Relaxed structures from a DFT study of C on Al's site in Al2O3 (R-3c)

They can include metastable forms, forms that only their symmetry keeps from distorting, and reference structures, such as a clean host or a free molecule. Many lattices were held, and may come from another functional. Learned potentials proposed many of the starting structures, and made any amorphous part.

A supercell with the defect (31 Al, 1 C and 48 O atoms, charge +3, net moment 2 μB), relaxed in r2SCAN:
80
Lattice="4.7596 8.2438 0 9.5191 0 0 4.7596 -2.7479 -8.6642" pbc="T T T"
Al 9.554 0.005 -8.392
Al 14.266 0.012 -8.426
Al 11.914 4.104 -8.449
Al 16.639 4.135 -8.449
O 5.675 -1.351 -7.577
O 12.646 -0.127 -7.56
O 15.017 1.491 -7.594
O 8.059 2.749 -7.607
O 12.823 2.735 -7.592
O 10.281 4.015 -7.575
O 14.999 4.014 -7.596
O 12.643 5.608 -7.609
O 17.376 5.588 -7.58
O 10.45 -1.39 -7.535
O 7.86 -0.105 -7.548
O 10.263 1.51 -7.529
Al 7.139 1.388 -6.755
Al 11.921 1.358 -6.754
Al 9.518 5.497 -6.763
Al 14.283 5.486 -6.748
Al 11.866 -1.404 -6.253
Al 14.281 2.748 -6.302
Al 7.139 -1.306 -6.246
Al 9.587 2.719 -6.235
O 3.992 -1.542 -5.416
O 8.776 -1.486 -5.413
O 11.181 0.096 -5.405
O 6.386 0.162 -5.364
O 8.61 1.386 -5.412
O 13.381 1.358 -5.411
O 11.235 2.635 -5.352
O 6.426 2.664 -5.429
O 8.857 4.213 -5.43
O 13.52 4.227 -5.425
O 15.711 5.446 -5.362
O 10.967 5.562 -5.435
Al 4.709 -0.081 -4.663
Al 7.24 4.116 -4.654
Al 11.853 4.214 -4.668
Al 9.523 -0.002 -4.574
Al 11.898 1.294 -4.13
Al 7.211 1.411 -4.136
Al 9.513 5.495 -4.074
Al 14.217 5.533 -4.137
O 8.052 0.03 -3.257
O 10.279 1.256 -3.25
O 10.515 4.098 -3.269
O 7.807 5.323 -3.263
O 14.984 6.955 -3.255
O 10.237 7.058 -3.268
O 3.335 0.002 -3.236
O 5.411 1.617 -3.229
C 4.767 2.741 -3.209
O 12.986 2.738 -3.182
O 7.848 2.88 -3.243
O 5.409 3.868 -3.23
O 12.621 5.349 -3.242
Al 9.544 2.735 -2.412
Al 7.108 6.835 -2.419
Al 11.901 6.906 -2.416
Al 4.707 -0.055 -1.881
Al 9.518 0.003 -1.919
Al 11.89 4.191 -1.888
Al 7.168 4.049 -1.848
O 1.646 -0.136 -1.084
O 6.385 -0.07 -1.128
O 8.808 1.495 -1.083
O 11.031 2.751 -1.134
O 8.833 3.998 -1.093
O 6.38 5.561 -1.13
O 11.15 5.652 -1.104
O 8.569 6.818 -1.101
O 13.343 6.885 -1.087
O 4.017 1.345 -0.868
O 6.257 2.789 -0.918
O 3.93 4.078 -0.875
Al 2.293 1.377 -0.213
Al 7.154 1.357 -0.223
Al 9.521 5.487 -0.243
Al 4.798 5.57 -0.203

A supercell with the defect (31 Al, 1 C and 48 O atoms, charge +3, net moment 2 μB), relaxed in HSE06:
80
Lattice="4.7596 8.2438 0 9.5191 0 0 4.7596 -2.7479 -8.6642" pbc="T T T"
Al 9.591 0.01 -8.373
Al 14.253 0.015 -8.413
Al 11.923 4.11 -8.444
Al 16.64 4.14 -8.444
O 5.676 -1.346 -7.573
O 7.872 -0.096 -7.565
O 15.019 1.492 -7.593
O 8.068 2.745 -7.624
O 12.826 2.737 -7.589
O 10.288 4.024 -7.567
O 14.999 4.013 -7.595
O 12.653 5.623 -7.627
O 17.376 5.592 -7.581
O 10.448 -1.393 -7.535
O 12.652 -0.132 -7.54
O 10.268 1.519 -7.526
Al 7.146 1.395 -6.763
Al 11.929 1.356 -6.753
Al 9.515 5.501 -6.76
Al 14.283 5.485 -6.75
Al 11.873 -1.401 -6.256
Al 14.286 2.748 -6.298
Al 7.144 -1.304 -6.249
Al 9.586 2.72 -6.228
O 3.994 -1.544 -5.409
O 8.775 -1.487 -5.415
O 11.18 0.095 -5.403
O 6.39 0.163 -5.371
O 8.612 1.385 -5.414
O 13.381 1.362 -5.406
O 6.431 2.665 -5.432
O 8.857 4.213 -5.427
O 13.518 4.228 -5.426
O 15.71 5.446 -5.363
O 10.967 5.566 -5.437
O 11.237 2.635 -5.348
Al 4.713 -0.079 -4.67
Al 11.85 4.216 -4.681
Al 9.524 -0.003 -4.574
Al 7.238 4.117 -4.648
Al 11.899 1.289 -4.127
Al 7.21 1.413 -4.14
Al 9.505 5.495 -4.075
Al 14.216 5.531 -4.141
O 8.051 0.031 -3.259
O 10.507 4.097 -3.271
O 7.804 5.319 -3.26
O 14.98 6.952 -3.255
O 10.242 7.054 -3.271
O 3.337 -0.005 -3.233
O 10.279 1.255 -3.248
O 5.406 1.613 -3.243
C 4.768 2.733 -3.208
O 12.993 2.729 -3.157
O 7.845 2.877 -3.241
O 5.401 3.858 -3.236
O 12.619 5.344 -3.241
Al 9.534 2.731 -2.409
Al 7.101 6.824 -2.419
Al 11.907 6.909 -2.415
Al 4.716 -0.091 -1.896
Al 9.517 0.006 -1.919
Al 11.853 4.197 -1.909
Al 7.152 4.026 -1.821
O 1.64 -0.14 -1.083
O 6.381 -0.073 -1.128
O 8.809 1.497 -1.081
O 11.034 2.753 -1.138
O 8.83 3.994 -1.086
O 6.373 5.558 -1.126
O 11.147 5.653 -1.105
O 8.566 6.809 -1.101
O 13.341 6.891 -1.088
O 3.999 1.317 -0.871
O 6.232 2.775 -0.931
O 3.919 4.096 -0.874
Al 2.268 1.375 -0.208
Al 7.146 1.377 -0.233
Al 9.52 5.483 -0.239
Al 4.804 5.602 -0.188

A supercell with the defect (31 Al, 1 C and 48 O atoms, charge +3, net moment 2 μB), relaxed in PBEsol:
80
Lattice="4.7596 8.2438 0 9.5191 0 0 4.7596 -2.7479 -8.6642" pbc="T T T"
Al 9.524 0.001 -8.411
Al 14.29 0.014 -8.441
Al 11.908 4.106 -8.442
Al 16.64 4.123 -8.44
O 5.671 -1.352 -7.577
O 12.641 -0.117 -7.581
O 15.019 1.495 -7.596
O 12.823 2.733 -7.597
O 8.059 2.76 -7.579
O 10.274 4.008 -7.577
O 14.995 4.014 -7.596
O 12.62 5.599 -7.582
O 17.374 5.586 -7.576
O 10.453 -1.391 -7.541
O 7.853 -0.113 -7.54
O 10.257 1.501 -7.537
Al 7.14 1.384 -6.755
Al 11.911 1.367 -6.752
Al 9.52 5.495 -6.764
Al 14.27 5.488 -6.755
Al 14.28 2.747 -6.302
Al 11.85 -1.411 -6.242
Al 7.136 -1.314 -6.244
Al 9.575 2.724 -6.242
O 3.984 -1.538 -5.424
O 8.779 -1.488 -5.412
O 11.18 0.098 -5.411
O 6.384 0.163 -5.361
O 8.607 1.385 -5.411
O 13.378 1.355 -5.422
O 11.231 2.633 -5.359
O 6.42 2.661 -5.422
O 8.86 4.218 -5.424
O 13.525 4.224 -5.422
O 15.707 5.443 -5.359
O 10.96 5.563 -5.425
Al 4.707 -0.081 -4.661
Al 7.239 4.114 -4.658
Al 11.857 4.209 -4.661
Al 9.521 -0.001 -4.578
Al 11.897 1.3 -4.13
Al 7.206 1.407 -4.13
Al 9.521 5.495 -4.066
Al 14.22 5.532 -4.131
O 8.053 0.029 -3.254
O 10.278 1.254 -3.253
O 10.523 4.096 -3.264
O 7.808 5.328 -3.264
O 14.987 6.959 -3.253
O 10.232 7.063 -3.265
O 3.334 0.007 -3.241
O 5.411 1.615 -3.219
C 4.764 2.744 -3.212
O 12.981 2.746 -3.214
O 7.848 2.883 -3.242
O 5.417 3.869 -3.218
O 12.622 5.352 -3.242
Al 9.552 2.736 -2.42
Al 7.115 6.848 -2.419
Al 11.896 6.902 -2.42
Al 4.699 -0.018 -1.871
Al 9.522 0.001 -1.917
Al 7.185 4.073 -1.867
Al 11.919 4.184 -1.869
O 1.652 -0.133 -1.085
O 6.388 -0.069 -1.13
O 8.81 1.494 -1.085
O 11.031 2.747 -1.132
O 8.843 4.002 -1.101
O 6.386 5.565 -1.132
O 11.154 5.653 -1.102
O 8.57 6.831 -1.101
O 13.342 6.882 -1.085
O 4.036 1.386 -0.891
O 6.3 2.801 -0.894
O 3.945 4.061 -0.891
Al 7.166 1.329 -0.217
Al 2.325 1.374 -0.216
Al 4.791 5.544 -0.216
Al 9.521 5.495 -0.248

A supercell with the defect (31 Al, 1 C and 48 O atoms, charge +3, net moment 2 μB), relaxed in RPBE:
80
Lattice="4.7596 8.2438 0 9.5191 0 0 4.7596 -2.7479 -8.6642" pbc="T T T"
Al 9.525 0.002 -8.409
Al 14.289 0.015 -8.442
Al 11.909 4.106 -8.443
Al 16.64 4.123 -8.442
O 5.667 -1.351 -7.578
O 12.643 -0.114 -7.581
O 15.021 1.491 -7.597
O 12.819 2.733 -7.597
O 8.055 2.76 -7.581
O 10.277 4.012 -7.577
O 14.997 4.018 -7.596
O 12.623 5.596 -7.584
O 17.375 5.582 -7.577
O 10.448 -1.39 -7.541
O 7.856 -0.109 -7.54
O 10.26 1.497 -7.537
Al 7.14 1.385 -6.755
Al 11.912 1.367 -6.753
Al 9.52 5.495 -6.764
Al 14.27 5.488 -6.755
Al 14.28 2.747 -6.302
Al 11.85 -1.412 -6.243
Al 7.135 -1.313 -6.244
Al 9.577 2.723 -6.243
O 3.981 -1.536 -5.424
O 8.776 -1.484 -5.412
O 11.178 0.094 -5.411
O 6.382 0.16 -5.36
O 8.611 1.386 -5.411
O 13.383 1.355 -5.421
O 11.23 2.637 -5.358
O 6.418 2.665 -5.422
O 8.86 4.214 -5.425
O 13.522 4.221 -5.421
O 15.71 5.443 -5.358
O 10.964 5.564 -5.425
Al 4.707 -0.083 -4.662
Al 7.24 4.114 -4.659
Al 11.856 4.21 -4.662
Al 9.521 -0.001 -4.578
Al 11.897 1.3 -4.13
Al 7.207 1.407 -4.131
Al 9.52 5.495 -4.066
Al 14.22 5.533 -4.131
O 8.049 0.029 -3.253
O 10.281 1.258 -3.253
O 10.519 4.097 -3.266
O 7.811 5.331 -3.265
O 14.989 6.955 -3.253
O 10.234 7.059 -3.266
O 3.331 0.007 -3.241
O 5.416 1.613 -3.209
C 4.765 2.744 -3.205
O 12.978 2.744 -3.203
O 7.85 2.879 -3.241
O 5.417 3.874 -3.208
O 12.624 5.355 -3.241
Al 9.551 2.736 -2.42
Al 7.115 6.847 -2.419
Al 11.896 6.901 -2.42
Al 4.7 -0.02 -1.874
Al 9.522 0.001 -1.917
Al 7.184 4.073 -1.869
Al 11.918 4.184 -1.872
O 1.65 -0.13 -1.085
O 6.386 -0.065 -1.131
O 8.809 1.491 -1.085
O 11.036 2.747 -1.133
O 8.841 4.006 -1.102
O 6.384 5.561 -1.133
O 11.152 5.65 -1.103
O 8.574 6.83 -1.102
O 13.345 6.882 -1.086
O 4.033 1.385 -0.896
O 6.301 2.798 -0.898
O 3.946 4.063 -0.895
Al 7.167 1.329 -0.218
Al 2.323 1.373 -0.217
Al 4.792 5.547 -0.216
Al 9.521 5.494 -0.248
